Relaxed structures: P63/mmc Er(10-10) on R-3m Bi2Te3(0001)

7 cells of Er(10-10) on 8 of Bi2Te3(0001), with [1-211] along [41-50]; the film is strained by +0.7% and −3.6% in the plane and +1.0% along its normal. The learned potential PET-MAD placed the film on the substrate, for up to three pairs of terminations. DFT then relaxed up to 6 Å on each side of the interface, with the rest of the substrate held and the rest of the film rigid, and the same atoms of each slab alone.

The interface (Bi48Er56Te72), relaxed in r2SCAN+rVV10:
176
Lattice="-2.1966 11.4138 0 -10.983 -3.8046 0 0 0 56" pbc="T T F"
Te -10.976 -3.8 6.846
Te -8.779 0.005 6.846
Te -4.386 0.005 6.846
Te -10.976 3.81 6.846
Te -6.583 3.81 6.846
Te -2.189 3.81 6.846
Te -8.779 7.614 6.846
Te -4.386 7.614 6.846
Bi -8.78 -2.531 8.553
Bi -10.976 1.273 8.553
Bi -6.583 1.273 8.553
Bi -2.19 1.273 8.553
Bi -8.78 5.078 8.553
Bi -4.386 5.078 8.553
Bi -6.583 8.882 8.553
Bi -2.19 8.882 8.553
Te -10.98 -1.264 10.617
Te -6.586 -1.264 10.617
Te -8.783 2.54 10.617
Te -4.39 2.54 10.617
Te -10.98 6.345 10.617
Te -6.586 6.345 10.617
Te -2.193 6.345 10.617
Te -4.39 10.149 10.617
Bi -8.786 0 12.654
Bi -4.393 0 12.654
Bi 0 0 12.654
Bi -10.983 3.805 12.654
Bi -6.59 3.805 12.654
Bi -2.197 3.805 12.654
Bi -8.786 7.609 12.654
Bi -4.393 7.609 12.654
Te -8.786 -2.536 14.373
Te -10.983 1.268 14.373
Te -6.59 1.268 14.373
Te -2.197 1.268 14.373
Te -8.786 5.073 14.373
Te -4.393 5.073 14.373
Te -6.59 8.877 14.373
Te -2.197 8.877 14.373
Te -10.983 -1.268 17.385
Te -6.59 -1.268 17.385
Te -8.786 2.536 17.385
Te -4.393 2.536 17.385
Te -10.983 6.341 17.385
Te -6.59 6.341 17.385
Te -2.197 6.341 17.385
Te -4.393 10.146 17.385
Bi -8.786 0 19.104
Bi -4.393 0 19.104
Bi 0 0 19.104
Bi -10.983 3.805 19.104
Bi -6.59 3.805 19.104
Bi -2.197 3.805 19.104
Bi -8.786 7.609 19.104
Bi -4.393 7.609 19.104
Te -8.786 -2.536 21.143
Te -10.983 1.268 21.143
Te -6.59 1.268 21.143
Te -2.197 1.268 21.143
Te -8.786 5.073 21.143
Te -4.393 5.073 21.143
Te -6.59 8.877 21.143
Te -2.197 8.877 21.143
Bi -10.983 -1.268 23.181
Bi -6.59 -1.268 23.181
Bi -8.786 2.536 23.181
Bi -4.393 2.536 23.181
Bi -10.983 6.341 23.181
Bi -6.59 6.341 23.181
Bi -2.197 6.341 23.181
Bi -4.393 10.146 23.181
Te -8.786 0 24.9
Te -4.393 0 24.9
Te 0 0 24.9
Te -10.983 3.805 24.9
Te -6.59 3.805 24.9
Te -2.197 3.805 24.9
Te -8.786 7.609 24.9
Te -4.393 7.609 24.9
Te -8.786 -2.536 27.912
Te -10.983 1.268 27.912
Te -6.59 1.268 27.912
Te -2.197 1.268 27.912
Te -8.786 5.073 27.912
Te -4.393 5.073 27.912
Te -6.59 8.877 27.912
Te -2.197 8.877 27.912
Bi -10.983 -1.268 29.631
Bi -6.59 -1.268 29.631
Bi -8.786 2.536 29.631
Bi -4.393 2.536 29.631
Bi -10.983 6.341 29.631
Bi -6.59 6.341 29.631
Bi -2.197 6.341 29.631
Bi -4.393 10.146 29.631
Te -6.613 3.799 31.471
Te -0.08 0.072 31.565
Te -8.734 7.623 31.646
Te -4.379 -0.082 31.706
Te -8.797 -0.018 31.683
Te -11 3.742 31.667
Te -4.33 7.635 31.772
Te -2.319 3.857 31.921
Bi -10.932 0.994 33.413
Bi -1.826 9.231 33.384
Bi -6.402 8.624 33.587
Bi -3.206 1.54 33.895
Bi -6.145 5.104 34.133
Bi -10.377 7.383 34.158
Bi -6.175 1.875 34.752
Bi -9.075 4.726 34.939
Te -4.406 10.25 35.36
Te -11.191 -1.309 35.656
Te -12.286 3.118 35.665
Te -6.313 -1.332 36.511
Te -8.89 1.647 36.757
Te -3.543 3.355 36.806
Te -11.839 6.756 36.895
Te -5.612 6.757 36.871
Er -8.776 7.161 37.209
Er -6.929 4.048 37.309
Er -11.814 0.972 37.714
Er -9.204 -1.524 37.812
Er -2.953 7.885 37.904
Er -5.446 1.307 37.985
Er -5.736 9.787 37.995
Er -10.442 4.173 38.214
Er -1.874 1.653 38.836
Er -3.939 4.731 39.348
Er -6.308 -1.608 39.594
Er -8.616 1.483 39.616
Er -12.592 6.788 39.643
Er -6.438 6.998 39.709
Er -1.511 6.473 40.849
Er -10.757 -0.501 41.021
Er -4.075 0.294 41.108
Er -6.255 3.127 41.118
Er -8.832 5.494 41.074
Er -4.127 8.899 41.176
Er -10.621 8.432 41.45
Er -2.925 3.304 42.218
Er -7.331 0.025 42.396
Er -0.862 0.496 42.401
Er -9.572 2.576 42.54
Er -11.815 5.463 42.522
Er -5.071 5.93 42.463
Er -7.344 8.642 42.489
Er -9.57 -1.643 44.379
Er -11.767 1.075 44.379
Er -5.177 1.618 44.379
Er -7.374 4.336 44.379
Er -9.57 7.054 44.379
Er -2.981 7.597 44.379
Er -5.177 10.315 44.379
Er -6.275 -1.372 45.521
Er -8.472 1.346 45.521
Er -1.882 1.889 45.521
Er -10.668 4.063 45.521
Er -4.078 4.607 45.521
Er -12.865 6.781 45.521
Er -6.275 7.325 45.521
Er -10.672 -0.283 47.484
Er -4.082 0.26 47.484
Er -6.278 2.978 47.484
Er -8.475 5.695 47.484
Er -1.885 6.239 47.484
Er -10.672 8.413 47.484
Er -4.082 8.956 47.484
Er -7.371 -0.014 48.674
Er -0.781 0.529 48.674
Er -9.568 2.703 48.674
Er -2.978 3.247 48.674
Er -11.764 5.421 48.674
Er -5.175 5.964 48.674
Er -7.371 8.682 48.674

The strained slab of P63/mmc Er(10-10) alone (Er56), relaxed in r2SCAN+rVV10:
56
Lattice="-2.1966 11.4138 0 -10.983 -3.8046 0 0 0 24" pbc="T T F"
Er -9.722 -1.686 6.891
Er -5.331 1.573 6.891
Er -7.526 4.292 6.891
Er -0.937 4.835 6.891
Er -9.721 7.011 6.89
Er -3.136 7.551 6.891
Er -5.333 10.268 6.891
Er -6.429 -1.414 8.035
Er -8.627 1.303 8.034
Er -2.035 1.845 8.032
Er -10.822 4.021 8.032
Er -4.232 4.562 8.034
Er -6.429 7.281 8.036
Er -2.036 10.542 8.031
Er -10.823 -0.329 9.881
Er -4.232 0.216 9.882
Er -6.429 2.932 9.882
Er -8.625 5.65 9.882
Er -2.035 6.195 9.881
Er -10.822 8.367 9.881
Er -4.232 8.912 9.882
Er -7.528 -0.057 11.014
Er -0.936 0.487 11.013
Er -9.724 2.661 11.013
Er -3.133 3.205 11.014
Er -11.92 5.379 11.013
Er -5.33 5.922 11.014
Er -7.527 8.64 11.014
Er -9.724 -1.685 13.072
Er -5.331 1.576 13.072
Er -7.528 4.294 13.072
Er -0.938 4.838 13.072
Er -9.724 7.012 13.072
Er -3.134 7.555 13.072
Er -5.331 10.273 13.072
Er -6.429 -1.413 14.213
Er -8.626 1.304 14.213
Er -2.036 1.848 14.213
Er -10.822 4.022 14.213
Er -4.232 4.565 14.213
Er -6.429 7.283 14.213
Er -2.036 10.544 14.213
Er -10.826 -0.325 16.177
Er -4.236 0.218 16.177
Er -6.432 2.936 16.177
Er -8.629 5.654 16.177
Er -2.039 6.197 16.177
Er -10.826 8.371 16.177
Er -4.236 8.915 16.177
Er -7.525 -0.056 17.366
Er -0.935 0.487 17.366
Er -9.722 2.661 17.366
Er -3.132 3.205 17.366
Er -11.918 5.379 17.366
Er -5.328 5.922 17.366
Er -7.525 8.64 17.366
